Relaxed surfaces of La6Ir2O (P21/c)

Miller indices refer to the conventional cell with roughly a = 6.6 Å, b = 7.4 Å, c = 12.0 Å, beta = 122.1°. A slab's termination, or an adsorbate's site, needn't be the most stable one. Unless it was free, the lattice is the bulk crystal's, which may come from another functional.

A (001) slab (16 Ir, 48 La and 8 O atoms), relaxed in r2SCAN:
72
Lattice="7.3181 0 0 0 13.4259 0 0 0 35.9676" pbc="T T F"
O 3.931 3.327 8.284
La 6.029 4.135 8.62
La 2.545 5.083 8.589
La 6.278 10.772 8.554
La 2.624 11.724 8.563
La 3.282 1.912 10.014
La 3.347 8.709 10.28
Ir 0.885 10.087 10.341
Ir 4.56 12.454 10.338
La 7.013 0.467 10.421
Ir 0.822 3.379 10.468
La 6.939 7.245 10.507
Ir 4.457 6.014 10.553
La 6.135 10.894 12.247
La 2.372 11.819 12.246
La 6.094 4.193 12.279
La 2.316 5.129 12.286
O 7.305 13.072 12.802
O 7.305 6.339 12.907
La 4.974 0.777 13.506
La 1.189 1.716 13.546
La 4.952 7.48 13.596
La 1.157 8.441 13.604
La 0.329 5.408 15.345
Ir 2.829 6.619 15.349
La 0.337 12.095 15.274
Ir 2.849 13.323 15.257
Ir 6.509 2.518 15.499
La 3.996 3.759 15.577
Ir 6.511 9.241 15.613
La 4.015 10.502 15.604
La 4.817 0.681 17.249
La 1.304 1.656 17.313
La 4.808 7.416 17.322
La 1.31 8.409 17.364
O 3.664 2.807 17.957
O 3.654 9.566 18.01
La 6.008 3.964 18.604
La 2.51 4.958 18.646
La 6.014 10.717 18.654
La 2.501 11.693 18.718
La 3.303 1.871 20.364
Ir 0.807 3.132 20.355
La 3.322 8.614 20.39
Ir 0.809 9.855 20.469
Ir 4.489 5.754 20.619
La 6.989 6.965 20.623
La 6.982 0.278 20.694
Ir 4.469 12.476 20.711
La 6.161 3.932 22.363
La 2.366 4.893 22.371
La 6.129 10.657 22.422
La 2.344 11.596 22.462
O 0.013 6.034 23.06
O 0.013 12.728 23.166
La 4.946 0.554 23.722
La 1.183 1.479 23.721
La 5.002 7.244 23.682
La 1.224 8.181 23.689
Ir 2.861 6.359 25.414
La 0.379 5.128 25.46
Ir 6.496 8.994 25.5
La 0.306 11.906 25.547
Ir 6.433 2.287 25.627
Ir 2.759 13.345 25.629
La 3.971 3.664 25.687
La 4.036 10.461 25.954
La 1.289 8.238 27.347
La 4.694 0.649 27.405
La 1.04 1.601 27.413
La 4.773 7.29 27.379
O 3.387 9.046 27.684

A (001) slab (8 Ir, 24 La and 4 O atoms), relaxed in r2SCAN with the first 21 atoms held:
36
Lattice="6.713 0 0 0 7.3181 0 0 0 35.3378" pbc="T T F"
La 2.483 6.161 12.203
La 1.505 2.349 12.272
O 0.351 0 12.902
La 5.909 4.969 13.532
La 4.932 1.157 13.601
La 1.297 0.352 15.307
Ir 0.074 2.866 15.292
La 2.937 4.011 15.579
Ir 4.16 6.526 15.593
La 6.015 4.816 17.285
La 5.037 1.31 17.354
O 3.883 3.659 17.984
La 2.728 6.008 18.614
La 1.751 2.502 18.683
Ir 3.606 0.793 20.374
La 4.829 3.307 20.389
Ir 0.979 4.452 20.675
La 6.468 6.966 20.661
La 1.856 2.349 22.436
La 2.834 6.161 22.367
O 0.702 0 23.066
O 3.281 3.963 8.237
La 1.542 2.57 8.532
La 2.454 6.044 8.543
La 4.6 3.309 10.075
Ir 3.2 0.849 10.337
Ir 0.616 4.491 10.518
La 6.096 6.955 10.511
La 5.279 1.171 23.71
La 6.243 4.941 23.685
La 1.59 0.268 25.503
Ir 0.168 2.726 25.565
Ir 4.511 6.389 25.616
La 3.051 3.975 25.673
La 5.17 1.006 27.374
La 6.235 4.661 27.356

A (100) slab (8 Ir, 24 La and 4 O atoms), relaxed in r2SCAN:
36
Lattice="7.3181 0 0 0 11.9908 0 0 0 25.4867" pbc="T T F"
La 4.242 0.861 7.878
La 6.735 6.857 7.878
La 2.624 4.203 8.415
La 1.035 10.198 8.415
Ir 6.452 0.154 9.165
La 6.14 3.516 9.236
Ir 4.525 6.149 9.165
La 4.837 9.511 9.236
O 3.657 2.338 9.707
O 0.002 8.334 9.707
La 1.345 1.275 10.538
La 2.314 7.27 10.538
Ir 0.908 4.517 10.837
Ir 2.751 10.512 10.837
La 4.774 0.675 11.384
La 6.203 6.67 11.384
La 3.396 3.963 11.948
La 0.263 9.959 11.948
La 7.055 3.337 13.538
La 3.923 9.333 13.538
La 2.544 0.631 14.103
La 1.115 6.626 14.103
Ir 4.567 2.784 14.65
Ir 6.41 8.78 14.65
La 5.973 0.031 14.948
La 5.004 6.026 14.948
O 7.316 4.963 15.78
O 3.661 10.958 15.78
Ir 0.866 1.152 16.322
La 2.481 3.785 16.25
Ir 2.793 7.147 16.322
La 1.178 9.78 16.25
La 6.283 3.098 17.072
La 4.694 9.094 17.072
La 3.076 0.444 17.609
La 0.583 6.439 17.609

A (101) slab (12 Ir, 36 La and 6 O atoms), relaxed in r2SCAN with the first 20 atoms held:
54
Lattice="7.3181 0 0 0 16.5608 0 0 0 27.4538" pbc="T T F"
La 6.161 3.848 11.394
La 2.502 13.703 11.94
La 6.966 16.493 12.277
Ir 2.866 7.646 12.354
La 6.008 12.889 12.486
O 3.659 11.591 12.697
La 1.31 10.293 12.908
Ir 4.452 15.536 13.039
La 0.352 6.69 13.117
La 4.816 9.479 13.454
La 1.157 2.773 14
La 4.011 5.562 14.337
Ir 0.793 13.277 14.414
La 4.969 1.959 14.546
O 0 0.661 14.757
La 2.349 15.923 14.968
Ir 6.526 4.605 15.099
La 3.307 12.32 15.177
La 6.161 15.109 15.514
La 2.502 8.403 16.06
La 2.594 2.477 7.847
La 6.787 5.267 8.184
La 6.047 1.694 8.357
O 3.766 0.419 8.577
La 1.522 15.709 8.646
La 0.366 11.898 8.981
Ir 4.503 4.146 9.124
Ir 2.762 13.187 9.158
La 4.889 14.932 9.268
La 1.158 8.092 9.916
Ir 0.863 1.843 10.141
La 4.052 10.881 10.165
O 0.05 5.931 10.437
La 4.928 7.267 10.39
La 2.326 4.654 10.839
Ir 6.596 9.972 10.999
La 3.346 1.143 11.136
La 7.005 11.109 16.318
Ir 2.937 2.28 16.455
La 5.985 7.598 16.615
O 3.709 6.321 17.017
La 1.269 4.984 17.063
La 0.393 1.371 17.289
Ir 4.522 10.409 17.313
La 4.817 4.16 17.538
La 1.229 13.881 18.186
Ir 0.844 8.105 18.329
Ir 6.421 15.626 18.296
La 4.026 0.354 18.473
La 5.181 13.104 18.808
O 0.107 11.832 18.877
La 2.388 10.558 19.097
La 3.128 6.985 19.27
La 6.253 9.775 19.607

A (10-4) slab (16 Ir, 48 La and 8 O atoms), relaxed in r2SCAN:
72
Lattice="7.3181 0 0 0 22.8722 0 0 0 27.5723" pbc="T T F"
O 3.466 22.118 8.145
La 3.386 7.294 8.94
La 2.616 11.342 8.914
La 0.376 18.644 8.922
La 1.453 22.8 8.888
La 4.953 0.714 9.085
Ir 0.883 6.276 9.138
La 5.04 15.965 9.112
La 4.131 20.087 9.058
La 2.404 3.853 9.225
La 1.139 15.163 9.332
Ir 2.821 17.489 9.274
La 6.067 12.315 9.398
La 7.013 8.839 9.611
La 6.026 4.684 9.888
Ir 6.508 21.03 10.325
Ir 4.442 9.67 10.36
O 6.939 16.812 10.559
O 3.743 5.372 10.752
Ir 2.924 1.294 10.934
Ir 0.874 11.992 11.007
La 0.357 1.844 11.969
La 1.419 6.172 11.951
La 3.237 13.466 12.003
La 2.319 17.334 12.023
La 5.894 18.37 12.139
La 1.205 21.119 12.191
La 2.445 9.951 12.34
La 6.764 14.798 12.316
La 4.912 7.07 12.364
La 4.933 22.141 12.494
La 4.053 3.431 12.573
La 6.009 10.797 12.706
Ir 6.601 4.549 12.912
Ir 4.364 15.659 13.549
O 7.294 22.73 13.701
O 3.635 11.578 13.871
Ir 0.705 18.65 14.023
Ir 2.942 6.887 14.661
La 2.35 0.639 14.866
La 0.394 8.005 14.999
La 1.274 12.167 15.078
La 6.104 1.485 15.233
La 1.253 4.366 15.208
La 3.105 19.51 15.256
La 4.864 13.189 15.381
La 2.235 15.939 15.433
La 5.978 16.974 15.549
La 5.078 5.264 15.621
La 4.016 9.592 15.603
La 6.896 20.843 15.57
Ir 6.583 10.142 16.638
Ir 4.533 22.316 16.565
O 0.084 6.064 16.821
O 3.28 17.496 17.013
Ir 0.783 1.767 17.212
Ir 2.849 13.279 17.247
La 2.367 6.752 17.684
La 3.354 2.597 17.961
La 4.798 19.145 18.241
La 2.408 21.993 18.174
La 6.063 7.583 18.347
Ir 6.48 16.819 18.298
Ir 4.542 5.16 18.434
La 1.294 10.722 18.487
La 0.472 14.222 18.515
La 1.381 18.344 18.46
La 7.045 4.142 18.632
La 6.275 0.094 18.658
La 5.112 11.508 18.684
La 4.035 15.664 18.651
O 7.125 12.19 19.427
